Relaxed crystal structures

LaInW2O8 (I-4), relaxed in r2SCAN:
{"group": "I-4", "cell": {"a": 5.531, "c": 11.941}, "sites": [["W", "2a", 0, 0, 0], ["W", "2d", 0, 0.5, 0.75], ["La", "2b", 0, 0, 0.5], ["In", "2c", 0, 0.5, 0.25], ["O", "8g", 0.1588, 0.775, 0.0781], ["O", "8g", 0.8788, 0.7349, 0.6635]]}

LaSn3NbW3O16 (P1), relaxed in r2SCAN:
{"group": "P1", "cell": {"a": 5.524, "b": 5.303, "c": 12.45, "alpha": 92.52, "beta": 92.64, "gamma": 88.58}, "sites": [["Nb", "1a", 0.0079, -0.026, -0.0134], ["La", "1a", 0.4968, 0.5048, 0.0041], ["W", "1a", 0.5117, 0.0254, 0.2429], ["Sn", "1a", 0.0723, 0.5259, 0.2367], ["W", "1a", 0.5079, 0.4211, 0.4823], ["Sn", "1a", 0.9579, -0.0717, 0.5242], ["W", "1a", -0.0656, 0.5235, 0.7786], ["Sn", "1a", 0.4559, 1.0156, 0.776], ["O", "1a", 0.1447, 0.7588, 0.087], ["O", "1a", 0.8633, 0.2552, 0.0465], ["O", "1a", 0.7461, 0.821, 0.8993], ["O", "1a", 0.2742, 0.1269, 0.9252], ["O", "1a", 0.3729, 0.2894, 0.164], ["O", "1a", 0.6418, 0.8316, 0.139], ["O", "1a", 0.7627, 0.0971, 0.3295], ["O", "1a", 0.3197, 0.8111, 0.3046], ["O", "1a", 0.6229, 0.1613, 0.5589], ["O", "1a", 0.3126, 0.598, 0.5626], ["O", "1a", 0.3279, 0.3069, 0.3663], ["O", "1a", 0.7555, 0.6183, 0.4526], ["O", "1a", 0.8582, 0.7403, 0.6771], ["O", "1a", 0.0862, 0.2731, 0.7133], ["O", "1a", 0.1768, 0.6476, 0.8689], ["O", "1a", 0.6694, 0.3548, 0.8234]]}

Pb3LaTiNb3O14 (P1), relaxed in r2SCAN:
{"group": "P1", "cell": {"a": 7.545, "b": 7.625, "c": 7.524, "alpha": 59.8, "beta": 60.51, "gamma": 59.45}, "sites": [["Ti", "1a", 0.0011, 0.0231, 0.0061], ["Nb", "1a", 0.5067, 0.0137, -0.0101], ["Nb", "1a", -0.007, 0.5104, 0.0193], ["Nb", "1a", 0.0158, -0.0107, 0.5056], ["La", "1a", 0.4925, 0.4998, 0.5145], ["Pb", "1a", 0.0173, 0.464, 0.5212], ["Pb", "1a", 0.5399, 0.0038, 0.4622], ["Pb", "1a", 0.4881, 0.5478, -0.0159], ["O", "1a", 0.4312, 0.3946, 0.3316], ["O", "1a", 0.6703, 0.629, 0.5545], ["O", "1a", 0.936, 0.3132, 0.3156], ["O", "1a", 0.3137, 0.9289, 0.3229], ["O", "1a", 0.3117, 0.3166, 0.9297], ["O", "1a", 0.3005, 0.9406, 0.9551], ["O", "1a", 0.9349, 0.313, 0.9358], ["O", "1a", 0.9277, 0.9514, 0.3149], ["O", "1a", 0.0697, 0.6842, 0.6854], ["O", "1a", 0.6776, 0.0744, 0.6876], ["O", "1a", 0.6855, 0.6901, 0.0589], ["O", "1a", 0.6815, 0.0549, 0.0722], ["O", "1a", 0.0629, 0.6815, 0.0657], ["O", "1a", 0.0458, 0.0592, 0.6997]]}

Na2LaTcO6 (P21), relaxed in r2SCAN:
{"group": "P2_1", "cell": {"a": 5.547, "b": 5.729, "c": 8.177, "beta": 89.34}, "sites": [["Tc", "2a", 0.2514, 0, 0.7697], ["Na", "2a", 0.747, 0.4956, 0.7597], ["La", "2a", 0.2552, 0.4422, 0.4998], ["Na", "2a", 0.2367, 0.5444, 0.0019], ["O", "2a", 0.3524, -0.0441, 0.971], ["O", "2a", 0.1508, 1.0374, 0.5171], ["O", "2a", 0.5156, 0.1823, 0.6929], ["O", "2a", 0.973, 0.836, 0.7821], ["O", "2a", 0.095, 0.2775, 0.7978], ["O", "2a", 0.4255, 0.7423, 0.6866]]}

LaTcO5 (P4/nmm), relaxed in r2SCAN:
{"group": "P4/nmm", "origin": 2, "cell": {"a": 5.88, "c": 7.146}, "sites": [["La", "2a", 0.75, 0.25, 0], ["Tc", "2c", 0.25, 0.25, 0.2676], ["O", "2c", 0.25, 0.25, 0.5013], ["O", "8j", 0.0395, 0.0395, 0.1874]]}

LaYTc2O10 (P-4m2), relaxed in r2SCAN:
{"group": "P-4m2", "cell": {"a": 5.685, "c": 7.351}, "sites": [["La", "1a", 0, 0, 0], ["Y", "1b", 0.5, 0.5, 0], ["Tc", "2g", 0, 0.5, 0.2603], ["O", "2g", 0, 0.5, 0.4874], ["O", "8l", 0.2213, 0.2867, 0.1811]]}

LaAcTc2O10 (P-4m2), relaxed in r2SCAN:
{"group": "P-4m2", "cell": {"a": 6.007, "c": 6.926}, "sites": [["La", "1a", 0, 0, 0], ["Ac", "1b", 0.5, 0.5, 0], ["Tc", "2g", 0, 0.5, 0.2756], ["O", "2g", 0, 0.5, 0.5169], ["O", "8l", 0.2043, 0.2919, 0.1934]]}

LaTcO5 (Cmcm), relaxed in r2SCAN:
{"group": "Cmcm", "cell": {"a": 5.676, "b": 13.166, "c": 6.294}, "sites": [["La", "4c", 0, 0.731, 0.25], ["Tc", "4c", 0, 0.3903, 0.25], ["O", "4c", 0, 0.5189, 0.25], ["O", "16h", 0.218, 0.3472, 0.0554]]}

K2NaLaTc2O10 (P-4m2), relaxed in r2SCANh:
{"group": "P-4m2", "cell": {"a": 5.727, "c": 7.772}, "sites": [["La", "1a", 0, 0, 0], ["Na", "1b", 0.5, 0.5, 0], ["K", "1c", 0.5, 0.5, 0.5], ["K", "1d", 0, 0, 0.5], ["Tc", "2g", 0, 0.5, 0.2488], ["O", "2g", 0, 0.5, 0.471], ["O", "8l", 0.2138, 0.2836, 0.1858]]}

LaTcO5 (I41/amd), relaxed in r2SCAN:
{"group": "I4_1/amd", "origin": 1, "cell": {"a": 5.907, "c": 28.796}, "sites": [["La", "4a", 0, 0, 0], ["La", "4b", 0, 0, 0.5], ["Tc", "8e", 0, 0, 0.184], ["O", "8e", 0, 0, 0.1259], ["O", "32i", 0.2097, 0.209, 0.2039]]}

LaTcO5 (Cc), relaxed in r2SCAN:
{"group": "Cc", "cell": {"a": 9.171, "b": 6.409, "c": 8.207, "beta": 116.57}, "sites": [["Tc", "4a", 0.006, -0.0074, 0.026], ["La", "4a", 0.0064, 0.5351, 0.2409], ["O", "4a", 0.0057, 0.9398, 0.2326], ["O", "4a", 0.0132, 0.7144, 0.9656], ["O", "4a", 0.9987, 0.2809, 0.0121], ["O", "4a", 0.2185, 0.0108, 0.0834], ["O", "4a", 0.7936, 0.9912, 0.8683]]}

LaBiTc2O10 (Pc), relaxed in r2SCANh:
{"group": "Pc", "cell": {"a": 11.158, "b": 4.811, "c": 8.379, "beta": 91.23}, "sites": [["La", "2a", 0, 0.0008, 0], ["Bi", "2a", 0.184, 0.5471, 0.7338], ["Tc", "2a", 0.4004, 0.0369, 0.5221], ["Tc", "2a", 0.7839, 0.4331, 0.6583], ["O", "2a", 0.0752, 0.4774, 0.5222], ["O", "2a", 0.0981, 0.0636, 0.2541], ["O", "2a", 0.2825, 0.2048, 0.0325], ["O", "2a", 0.3854, 0.2714, 0.6717], ["O", "2a", 0.3804, 0.217, 0.3481], ["O", "2a", 0.5353, 0.1125, 0.0306], ["O", "2a", 0.6466, 0.3916, 0.7281], ["O", "2a", 0.7975, 0.2786, 0.4751], ["O", "2a", 0.8185, 0.2232, 0.135], ["O", "2a", 0.8934, 0.2769, 0.7775]]}

LaBiTc2O10 (P1), relaxed in r2SCANh:
{"group": "P1", "cell": {"a": 11.337, "b": 4.771, "c": 8.174, "alpha": 91.68, "beta": 92.98, "gamma": 90.23}, "sites": [["Bi", "1a", 0.004, 0.97, 0.98], ["La", "1a", -0.0059, 1.0112, 0.4742], ["Bi", "1a", 0.179, 0.547, 0.7337], ["La", "1a", 0.1888, 0.5155, 0.2399], ["Tc", "1a", 0.3987, 0.0537, 0.5042], ["Tc", "1a", 0.3971, 0.9872, 0.0059], ["Tc", "1a", 0.7858, 0.4428, 0.6223], ["Tc", "1a", 0.7814, 0.5598, 0.1216], ["O", "1a", 0.0776, 0.4864, 0.4892], ["O", "1a", 0.0842, 0.56, -0.0244], ["O", "1a", 0.1049, 0.0337, 0.2194], ["O", "1a", 0.1004, 0.9557, 0.7418], ["O", "1a", 0.2943, 0.2538, 0.0049], ["O", "1a", 0.2796, 0.8156, 0.4987], ["O", "1a", 0.3949, 0.2508, 0.6786], ["O", "1a", 0.3731, 0.786, 0.1718], ["O", "1a", 0.3737, 0.2821, 0.3475], ["O", "1a", 0.368, 0.772, 0.8372], ["O", "1a", 0.535, 0.1096, 0.0126], ["O", "1a", 0.5288, 0.8946, 0.4944], ["O", "1a", 0.6527, 0.3861, 0.6926], ["O", "1a", 0.65, 0.6312, 0.1951], ["O", "1a", 0.7973, 0.2831, 0.4327], ["O", "1a", 0.7945, 0.6977, 0.932], ["O", "1a", 0.8028, 0.2096, 0.1004], ["O", "1a", 0.8159, 0.791, 0.597], ["O", "1a", 0.9017, 0.2936, 0.7337], ["O", "1a", 0.9012, 0.7089, 0.2387]]}

La3Bi5Tc8O40 (P1), relaxed in r2SCANh:
{"group": "P1", "cell": {"a": 10.945, "b": 9.967, "c": 8.2, "alpha": 90.44, "beta": 90.99, "gamma": 88.1}, "sites": [["Bi", "1a", 0.004, 0.485, 0.98], ["Bi", "1a", -0.0171, 0.9513, 1.015], ["La", "1a", 0.953, 0.5139, 0.4819], ["La", "1a", 0.9796, -0.0098, 0.5022], ["Bi", "1a", 0.1691, 0.2605, 0.7363], ["Bi", "1a", 0.1707, 0.7503, 0.7268], ["La", "1a", 0.1662, 0.2316, 0.2534], ["Bi", "1a", 0.1767, 0.6938, 0.2599], ["Tc", "1a", 0.3823, -0.0108, 0.5205], ["Tc", "1a", 0.3974, 0.4822, 0.5038], ["Tc", "1a", 0.3841, 0.4524, -0.0004], ["Tc", "1a", 0.3759, 0.948, 0.0168], ["Tc", "1a", 0.7733, 0.2177, 0.6637], ["Tc", "1a", 0.757, 0.7289, 0.6875], ["Tc", "1a", 0.7852, 0.2831, 0.1556], ["Tc", "1a", 0.7634, 0.7502, 0.19], ["O", "1a", 0.0778, 0.1967, 0.5165], ["O", "1a", 0.0576, 0.729, 0.49], ["O", "1a", 0.0828, 0.2916, 0.9921], ["O", "1a", 0.0661, 0.7594, 1.0574], ["O", "1a", 0.0648, 0.0218, 0.2374], ["O", "1a", 0.0937, 0.5003, 0.2548], ["O", "1a", 0.0769, 0.4525, 0.7215], ["O", "1a", 0.0758, 0.9335, 0.7696], ["O", "1a", 0.2676, 0.0777, 0.0198], ["O", "1a", 0.2665, 0.5748, 0.0097], ["O", "1a", 0.2854, 0.3603, 0.4962], ["O", "1a", 0.2586, 0.8792, 0.5316], ["O", "1a", 0.3819, 0.0866, 0.6894], ["O", "1a", 0.3545, 0.6105, 0.6327], ["O", "1a", 0.3615, 0.3305, 0.1407], ["O", "1a", 0.3601, 0.8549, 0.1877], ["O", "1a", 0.3556, 0.0945, 0.3595], ["O", "1a", 0.3982, 0.5541, 0.3167], ["O", "1a", 0.368, 0.3764, 0.813], ["O", "1a", 0.346, 0.8433, 0.852], ["O", "1a", 0.5174, 0.0046, 0.0113], ["O", "1a", 0.5231, 0.5148, 0.0134], ["O", "1a", 0.5367, 0.4191, 0.5499], ["O", "1a", 0.5175, 0.9079, 0.507], ["O", "1a", 0.644, 0.2, 0.7647], ["O", "1a", 0.624, 0.7071, 0.7777], ["O", "1a", 0.6525, 0.3332, 0.2359], ["O", "1a", 0.6137, 0.7482, 0.2189], ["O", "1a", 0.7725, 0.1312, 0.4819], ["O", "1a", 0.7492, 0.6633, 0.4934], ["O", "1a", 0.8132, 0.3719, 0.9788], ["O", "1a", 0.7883, 0.8025, 0.9952], ["O", "1a", 0.7842, 0.118, 0.1098], ["O", "1a", 0.8356, 0.5933, 0.2094], ["O", "1a", 0.7996, 0.3833, 0.6228], ["O", "1a", 0.7951, 0.8931, 0.6704], ["O", "1a", 0.8975, 0.1475, 0.7668], ["O", "1a", 0.883, 0.6364, 0.7632], ["O", "1a", 0.9084, 0.3153, 0.2861], ["O", "1a", 0.8374, 0.8689, 0.3056]]}

LaBiTc2O10 (P1), relaxed in r2SCAN:
{"group": "P1", "cell": {"a": 11.277, "b": 4.774, "c": 8.187, "alpha": 90.61, "beta": 92.44, "gamma": 90.12}, "sites": [["Bi", "1a", 0.006, 0.035, 0.005], ["La", "1a", 0.0066, 0.9868, 0.5067], ["La", "1a", 0.1955, 0.4933, 0.7772], ["Bi", "1a", 0.1862, 0.4589, 0.2667], ["Tc", "1a", 0.402, 0.0397, 0.5342], ["Tc", "1a", 0.4124, 0.9738, 0.0356], ["Tc", "1a", 0.7903, 0.4335, 0.6535], ["Tc", "1a", 0.7849, 0.5703, 0.1549], ["O", "1a", 0.0884, 0.46, 0.5104], ["O", "1a", 0.0785, 0.4663, 0.0213], ["O", "1a", 0.1121, 0.0402, 0.2533], ["O", "1a", 0.1131, 0.9733, 0.7783], ["O", "1a", 0.3061, 0.2424, 0.0327], ["O", "1a", 0.2885, 0.7921, 0.5343], ["O", "1a", 0.3862, 0.2488, 0.7045], ["O", "1a", 0.3946, 0.7774, 0.2052], ["O", "1a", 0.3762, 0.2602, 0.371], ["O", "1a", 0.3802, 0.754, 0.8706], ["O", "1a", 0.5513, 0.0993, 0.0323], ["O", "1a", 0.5374, 0.8959, 0.5347], ["O", "1a", 0.6537, 0.3799, 0.7194], ["O", "1a", 0.6514, 0.6047, 0.236], ["O", "1a", 0.807, 0.2753, 0.4661], ["O", "1a", 0.7851, 0.7183, 0.9658], ["O", "1a", 0.8227, 0.224, 0.1273], ["O", "1a", 0.8213, 0.7832, 0.6281], ["O", "1a", 0.9054, 0.2874, 0.7739], ["O", "1a", 0.8989, 0.732, 0.2739]]}
